Relaxed crystal structures

Sr2GeO4 (P21/c), relaxed in r2SCAN:
{"group": "P2_1/n", "cell": {"a": 5.844, "b": 7.218, "c": 9.927, "beta": 94.74}, "sites": [["Sr", "4e", 0.2715, 0.3465, 0.571], ["Sr", "4e", 0.2809, -0.0028, 0.3002], ["Ge", "4e", 0.2352, 0.783, 0.5821], ["O", "4e", 0.2856, 0.0176, 0.561], ["O", "4e", 0.1601, 0.6709, 0.4253], ["O", "4e", 0.4943, 0.6693, 0.638], ["O", "4e", 0.0188, 0.7472, 0.6919]]}

SrGaAlO4 (P21), relaxed in r2SCAN:
{"group": "P2_1", "cell": {"a": 8.48, "b": 8.882, "c": 5.26, "beta": 93.84}, "sites": [["Sr", "2a", 0.4894, 0.0055, 0.2503], ["Sr", "2a", 0.0344, 0.9978, 0.1984], ["Ga", "2a", 0.1889, 0.8303, 0.7088], ["Al", "2a", 0.7984, 0.8464, 0.727], ["Ga", "2a", 0.7116, 0.6754, 0.2231], ["Al", "2a", 0.6785, 0.1727, 0.803], ["O", "2a", 0.2653, 0.1766, 0.4269], ["O", "2a", 0.7299, 0.32, 0.6027], ["O", "2a", 0.6668, 0.9954, 0.6577], ["O", "2a", 0.2677, 0.9857, 0.911], ["O", "2a", 0.1622, 0.302, 0.9471], ["O", "2a", 0.2056, 0.6591, 0.9047], ["O", "2a", 0.4907, 0.2272, 0.8953], ["O", "2a", 0.9854, 0.8983, 0.6321]]}

BaSrGeO4 (Pnma), relaxed in r2SCAN:
{"group": "Pnma", "cell": {"a": 7.428, "b": 5.9, "c": 10.042}, "sites": [["Ba", "4c", 0.6566, 0.25, 0.4178], ["Sr", "4c", 0.0022, 0.25, 0.6999], ["Ge", "4c", 0.2179, 0.25, 0.4188], ["O", "4c", -0.014, 0.25, 0.4406], ["O", "4c", 0.3279, 0.25, 0.5753], ["O", "8d", 0.2882, 0.0069, 0.3319]]}

Sr3MgGe2O8 (P-3m1), relaxed in r2SCAN:
{"group": "P-3m1", "cell": {"a": 5.572, "c": 7.047}, "sites": [["Sr", "1a", 0, 0, 0], ["Sr", "2d", "1/3", "2/3", 0.6459], ["Mg", "1b", 0, 0, 0.5], ["Ge", "2d", "1/3", "2/3", 0.2135], ["O", "2d", "1/3", "2/3", 0.9712], ["O", "6i", 0.1675, 0.8325, 0.3175]]}

Sr3MgGe2O8 (C2/c), relaxed in r2SCAN:
{"group": "C2/c", "cell": {"a": 9.613, "b": 5.608, "c": 14.071, "beta": 89.04}, "sites": [["Sr", "4e", 0, 0.0623, 0.25], ["Sr", "8f", 0.3268, 0.0195, 0.0846], ["Mg", "4a", 0, 0, 0], ["Ge", "8f", 0.3407, 0.0181, 0.3616], ["O", "8f", 0.3215, -0.0949, 0.2484], ["O", "8f", 0.1826, 0.0508, 0.425], ["O", "8f", 0.4252, -0.2123, 0.4258], ["O", "8f", 0.4392, 0.2765, 0.3813]]}

Sr3ZnSi2O8 (C2/c), relaxed in r2SCAN:
{"group": "C2/c", "cell": {"a": 9.431, "b": 5.48, "c": 13.915, "beta": 89.11}, "sites": [["Sr", "4e", 0, 0.058, 0.25], ["Sr", "8f", 0.3264, 0.0186, 0.0878], ["Zn", "4a", 0, 0, 0], ["Si", "8f", 0.34, 0.0129, 0.3643], ["O", "8f", 0.3261, -0.0764, 0.2553], ["O", "8f", 0.1851, 0.0376, 0.4188], ["O", "8f", 0.4239, -0.2046, 0.423], ["O", "8f", 0.4269, 0.2666, 0.3825]]}

SrGaAlO4 (P1), relaxed in r2SCAN:
{"group": "P1", "cell": {"a": 8.478, "b": 8.9, "c": 5.237, "alpha": 90.04, "beta": 93.66, "gamma": 90.02}, "sites": [["Sr", "1a", 0.4895, 0.0055, 0.248], ["Sr", "1a", 0.5104, 0.5056, 0.7516], ["Sr", "1a", 0.0334, 0.9999, 0.1983], ["Sr", "1a", 0.9667, 0.4962, 0.8022], ["Ga", "1a", 0.1892, 0.833, 0.708], ["Ga", "1a", 0.2025, 0.3437, 0.2697], ["Ga", "1a", 0.7119, 0.6731, 0.2242], ["Ga", "1a", 0.6786, 0.174, 0.8017], ["Al", "1a", 0.8088, 0.3355, 0.2902], ["Al", "1a", 0.7994, 0.8434, 0.7291], ["Al", "1a", 0.2889, 0.1721, 0.7781], ["Al", "1a", 0.3219, 0.6753, 0.1945], ["O", "1a", 0.266, 0.1695, 0.4409], ["O", "1a", 0.7375, 0.6738, 0.5754], ["O", "1a", 0.7287, 0.327, 0.5889], ["O", "1a", 0.2676, 0.8221, 0.3926], ["O", "1a", 0.6625, 0.9873, 0.6565], ["O", "1a", 0.3381, 0.4993, 0.3429], ["O", "1a", 0.2684, 0.9906, 0.9042], ["O", "1a", 0.7307, 0.4817, 0.0947], ["O", "1a", 0.1612, 0.2941, 0.9281], ["O", "1a", 0.8394, 0.8001, 0.0562], ["O", "1a", 0.207, 0.6603, 0.901], ["O", "1a", 0.794, 0.167, 0.1134], ["O", "1a", 0.4792, 0.2291, 0.8924], ["O", "1a", 0.5109, 0.7286, 0.1049], ["O", "1a", 0.9851, 0.9005, 0.6357], ["O", "1a", 0.0042, 0.3973, 0.3592]]}

Sr4Ga5Al3O16 (P1), relaxed in r2SCAN:
{"group": "P1", "cell": {"a": 8.48, "b": 8.917, "c": 5.267, "alpha": 90.09, "beta": 93.76, "gamma": 90.01}, "sites": [["Sr", "1a", 0.4894, 0.006, 0.249], ["Sr", "1a", 0.508, 0.5055, 0.7519], ["Sr", "1a", 0.0355, 1.0011, 0.1988], ["Sr", "1a", 0.965, 0.4968, 0.8041], ["Ga", "1a", 0.1899, 0.8323, 0.7103], ["Ga", "1a", 0.8098, 0.3296, 0.294], ["Ga", "1a", 0.7104, 0.6721, 0.2277], ["Ga", "1a", 0.2878, 0.1762, 0.779], ["Ga", "1a", 0.7952, 0.8475, 0.7343], ["Al", "1a", 0.2009, 0.3466, 0.275], ["Al", "1a", 0.675, 0.1757, 0.8074], ["Al", "1a", 0.3202, 0.6737, 0.1976], ["O", "1a", 0.2664, 0.1784, 0.4294], ["O", "1a", 0.7334, 0.6681, 0.5776], ["O", "1a", 0.7285, 0.3199, 0.6052], ["O", "1a", 0.2688, 0.821, 0.3971], ["O", "1a", 0.6545, 0.999, 0.6623], ["O", "1a", 0.3306, 0.4969, 0.342], ["O", "1a", 0.2706, 0.9866, 0.912], ["O", "1a", 0.7312, 0.4839, 0.0908], ["O", "1a", 0.1596, 0.3004, 0.9504], ["O", "1a", 0.8421, 0.8004, 0.073], ["O", "1a", 0.2054, 0.6609, 0.904], ["O", "1a", 0.7915, 0.1587, 0.0978], ["O", "1a", 0.4881, 0.2321, 0.9007], ["O", "1a", 0.5096, 0.7266, 0.1074], ["O", "1a", 0.989, 0.9086, 0.6369], ["O", "1a", 0.0134, 0.3964, 0.3714]]}

Sr3MgGe2O8 (P21/c), relaxed in r2SCAN:
{"group": "P2_1/n", "cell": {"a": 5.163, "b": 11.948, "c": 6.981, "beta": 91.42}, "sites": [["Mg", "2a", 0, 0, 0], ["Sr", "2d", 0, 0, 0.5], ["Sr", "4e", 0.9848, 0.278, 0.2349], ["Ge", "4e", 0.4241, 0.0843, 0.2171], ["O", "4e", 0.7619, 0.0801, 0.2148], ["O", "4e", 0.2371, 0.4523, 0.2802], ["O", "4e", 0.2581, 0.1478, 0.0214], ["O", "4e", 0.3113, 0.1538, 0.4239]]}

Sr3MgGe2O8 (P21/c), relaxed in r2SCAN:
{"group": "P2_1/c", "cell": {"a": 7.055, "b": 5.533, "c": 9.771, "beta": 89.68}, "sites": [["Mg", "2a", 0, 0, 0], ["Sr", "2b", 0.5, 0, 0], ["Sr", "4e", 0.1615, -0.0008, 0.3339], ["Ge", "4e", 0.719, -0.0044, 0.3327], ["O", "4e", 0.4874, 0.9019, 0.3479], ["O", "4e", 0.8059, -0.0211, 0.1632], ["O", "4e", 0.8622, 0.7847, 0.4209], ["O", "4e", 0.7911, 0.2761, 0.3995]]}
